Relaxed structures: F-43m ScPdSb(100) on P4/nmm PbBrF(001)

4 cells of ScPdSb(100) on 5 of PbBrF(001), with [01-1] along [120]; the film is strained by +4.3% and +4.3% in the plane and −3.9% along its normal. The learned potential PET-MAD placed the film on the substrate, for up to three pairs of terminations. DFT then relaxed up to 6 Å on each side of the interface, with the rest of the substrate held and the rest of the film rigid, and the same atoms of each slab alone.

The interface (30 Br, 30 F, 30 Pb, 28 Pd, 28 Sb and 28 Sc atoms), relaxed in r2SCAN+rVV10:
174
Lattice="4.1742 8.3485 0 -8.3485 4.1742 0 0 0 57.6" pbc="T T F"
Br -6.257 4.18 7.211
Br -2.083 4.18 7.211
Br -6.257 8.354 7.211
Br -2.083 8.354 7.211
Br 2.091 8.354 7.211
Pb -0.005 2.081 8.487
Pb -4.179 6.255 8.487
Pb -0.005 6.255 8.487
Pb -4.179 10.43 8.487
Pb -0.005 10.43 8.487
F -2.082 2.089 9.948
F -6.256 6.263 9.948
F -2.082 6.263 9.948
F 2.092 6.263 9.948
F -2.082 10.438 9.948
F 0.002 0.003 9.951
F -4.172 4.177 9.951
F 0.002 4.177 9.951
F -4.172 8.352 9.951
F 0.002 8.352 9.951
Pb -6.261 4.176 11.407
Pb -2.087 4.176 11.407
Pb 2.087 4.176 11.407
Pb -2.087 8.35 11.407
Pb 2.087 8.35 11.407
Br -4.174 2.087 12.619
Br 0 2.087 12.619
Br -4.174 6.261 12.619
Br 0 6.261 12.619
Br -4.174 10.436 12.619
Br -6.261 4.174 14.879
Br -2.087 4.174 14.879
Br 2.087 4.174 14.879
Br -2.087 8.348 14.879
Br 2.087 8.348 14.879
Pb -4.174 2.087 16.071
Pb 0 2.087 16.071
Pb -4.174 6.261 16.071
Pb 0 6.261 16.071
Pb -4.174 10.436 16.071
F 0 0 17.524
F -2.087 2.087 17.524
F -4.174 4.174 17.524
F 0 4.174 17.524
F -6.261 6.261 17.524
F -2.087 6.261 17.524
F 2.087 6.261 17.524
F -4.174 8.348 17.524
F 0 8.348 17.524
F -2.087 10.436 17.524
Pb -6.261 4.174 18.976
Pb -2.087 4.174 18.976
Pb 2.087 4.174 18.976
Pb -2.087 8.348 18.976
Pb 2.087 8.348 18.976
Br -4.174 2.087 20.168
Br 0 2.087 20.168
Br -4.174 6.261 20.168
Br 0 6.261 20.168
Br -4.174 10.436 20.168
Br -6.261 4.174 22.429
Br -2.087 4.174 22.429
Br 2.087 4.174 22.429
Br -2.087 8.348 22.429
Br 2.087 8.348 22.429
Pb -4.18 10.433 23.441
Pb -4.08 2.151 23.686
Pb -0.072 2.182 23.688
Pb -4.115 6.201 23.665
Pb -0.049 6.196 23.706
F 4.07 8.388 25.043
F -2.049 10.488 25.038
F -2.088 1.979 25.13
F -4.285 4.181 25.086
F 0.128 4.171 25.131
F 2.028 6.211 25.12
F -6.263 6.281 25.057
F -2.074 6.39 25.089
F -4.103 8.29 25.082
F 0.037 8.336 25.122
Pb -6.324 4.172 26.327
Pb -2.099 8.371 26.382
Pb 2.126 8.323 26.46
Pb -6.228 8.363 26.471
Br -4.189 10.421 27.469
Pb -2.002 4.067 28.105
Br -0.171 1.613 28.291
Br -4.857 2.529 28.3
Br 0.532 5.926 28.29
Br -3.599 6.647 28.332
Pd -5.135 8.439 29.982
Pd -2.848 2.138 30.088
Sc -0.666 1.008 31.142
Sc -5.194 3.215 31.128
Sc 1.155 5.379 31.125
Sb -6.133 6.229 31.096
Sc -2.952 7.387 31.134
Sb 0.127 8.32 31.116
Sb -3.961 10.577 31.107
Sb -1.834 4.363 31.151
Pd -3.996 5.281 32.644
Pd 0.192 3.204 32.667
Pd 2.279 7.371 32.688
Pd -1.924 9.456 32.67
Sb -0.865 1.119 34.165
Sb -5.033 3.199 34.157
Sc -1.906 4.229 34.185
Sb 1.224 5.283 34.167
Sc -6.079 6.33 34.155
Sb -2.954 7.362 34.163
Sc 0.181 8.415 34.16
Sc -4.002 10.502 34.168
Pd -2.952 2.152 35.684
Pd -7.126 4.239 35.684
Pd -0.865 6.326 35.684
Pd -5.039 8.413 35.684
Sc -0.865 1.108 37.204
Sc -5.039 3.195 37.204
Sb -1.908 4.239 37.204
Sc 1.222 5.283 37.204
Sb -6.083 6.326 37.204
Sc -2.952 7.37 37.204
Sb 0.179 8.413 37.204
Sb -3.995 10.5 37.204
Pd 0.179 3.195 38.724
Pd -3.996 5.283 38.724
Pd 2.266 7.37 38.724
Pd -1.908 9.457 38.724
Sb -0.865 1.108 40.244
Sb -5.039 3.195 40.244
Sc -1.908 4.239 40.244
Sb 1.222 5.283 40.244
Sc -6.083 6.326 40.244
Sb -2.952 7.37 40.244
Sc 0.179 8.413 40.244
Sc -3.995 10.5 40.244
Pd -2.952 2.152 41.764
Pd -7.126 4.239 41.764
Pd -0.865 6.326 41.764
Pd -5.039 8.413 41.764
Sc -0.865 1.108 43.284
Sc -5.039 3.195 43.284
Sb -1.908 4.239 43.284
Sc 1.222 5.283 43.284
Sb -6.083 6.326 43.284
Sc -2.952 7.37 43.284
Sb 0.179 8.413 43.284
Sb -3.995 10.5 43.284
Pd 0.179 3.195 44.804
Pd -3.996 5.283 44.804
Pd 2.266 7.37 44.804
Pd -1.908 9.457 44.804
Sb -0.859 1.113 46.292
Sb -5.036 3.193 46.29
Sc -1.911 4.244 46.327
Sb 1.225 5.28 46.29
Sc -6.074 6.326 46.327
Sb -2.946 7.374 46.292
Sc 0.187 8.413 46.327
Sc -3.998 10.505 46.327
Pd -2.948 2.155 47.791
Pd -7.124 4.242 47.79
Pd -0.862 6.329 47.79
Pd -5.035 8.416 47.791
Sc -0.919 0.986 49.246
Sc -4.966 3.331 49.241
Sc 1.295 5.418 49.241
Sc -3.006 7.247 49.246
Sb -2.024 4.307 49.425
Sb -5.945 6.266 49.426
Sb 0.317 8.354 49.426
Sb -4.112 10.568 49.425
Pd 0.189 3.204 50.257
Pd -1.898 9.465 50.257

The strained slab of F-43m ScPdSb(100) alone (28 Pd, 28 Sb and 28 Sc atoms), relaxed in r2SCAN+rVV10:
84
Lattice="4.1742 8.3485 0 -8.3485 4.1742 0 0 0 33.6" pbc="T T F"
Pd -2.95 2.163 6.742
Pd -5.036 8.427 6.742
Sb -1.838 4.387 7.593
Sb -6.148 6.203 7.594
Sb 0.113 8.288 7.594
Sb -3.924 10.651 7.593
Sc -0.763 1.073 7.773
Sc -5.134 3.258 7.773
Sc 1.127 5.344 7.773
Sc -2.851 7.333 7.773
Pd 0.182 3.208 9.245
Pd -3.992 5.295 9.244
Pd 2.269 7.383 9.245
Pd -1.906 9.47 9.245
Sb -0.866 1.124 10.738
Sb -5.03 3.206 10.738
Sc -1.904 4.254 10.695
Sb 1.231 5.293 10.738
Sc -6.079 6.339 10.695
Sb -2.953 7.385 10.738
Sc 0.182 8.427 10.694
Sc -3.991 10.515 10.695
Pd -2.947 2.166 12.234
Pd -7.122 4.253 12.234
Pd -0.86 6.34 12.234
Pd -5.035 8.427 12.234
Sc -0.86 1.122 13.754
Sc -5.035 3.21 13.754
Sb -1.904 4.253 13.754
Sc 1.227 5.297 13.754
Sb -6.078 6.34 13.754
Sc -2.947 7.384 13.754
Sb 0.183 8.427 13.754
Sb -3.991 10.514 13.754
Pd 0.183 3.209 15.274
Pd -3.991 5.297 15.274
Pd 2.271 7.384 15.274
Pd -1.904 9.471 15.274
Sb -0.86 1.122 16.794
Sb -5.035 3.21 16.794
Sc -1.904 4.253 16.794
Sb 1.227 5.297 16.794
Sc -6.078 6.34 16.794
Sb -2.947 7.384 16.794
Sc 0.183 8.427 16.794
Sc -3.991 10.514 16.794
Pd -2.947 2.166 18.315
Pd -7.122 4.253 18.315
Pd -0.86 6.34 18.315
Pd -5.035 8.427 18.315
Sc -0.86 1.122 19.835
Sc -5.035 3.21 19.835
Sb -1.904 4.253 19.835
Sc 1.227 5.297 19.835
Sb -6.078 6.34 19.835
Sc -2.947 7.384 19.835
Sb 0.183 8.427 19.835
Sb -3.991 10.514 19.835
Pd 0.183 3.209 21.355
Pd -3.991 5.297 21.355
Pd 2.271 7.384 21.355
Pd -1.904 9.471 21.355
Sb -0.854 1.127 22.842
Sb -5.032 3.207 22.84
Sb 1.23 5.294 22.84
Sb -2.941 7.388 22.842
Sc -1.906 4.258 22.878
Sc -6.07 6.34 22.877
Sc 0.191 8.427 22.877
Sc -3.994 10.519 22.878
Pd -2.944 2.169 24.341
Pd -7.119 4.256 24.34
Pd -0.858 6.343 24.34
Pd -5.031 8.43 24.341
Sc -0.914 1 25.797
Sc -4.962 3.345 25.791
Sc 1.3 5.433 25.791
Sc -3.001 7.261 25.797
Sb -2.02 4.321 25.975
Sb -5.94 6.281 25.977
Sb 0.321 8.368 25.977
Sb -4.107 10.582 25.975
Pd 0.194 3.218 26.807
Pd -1.893 9.479 26.807
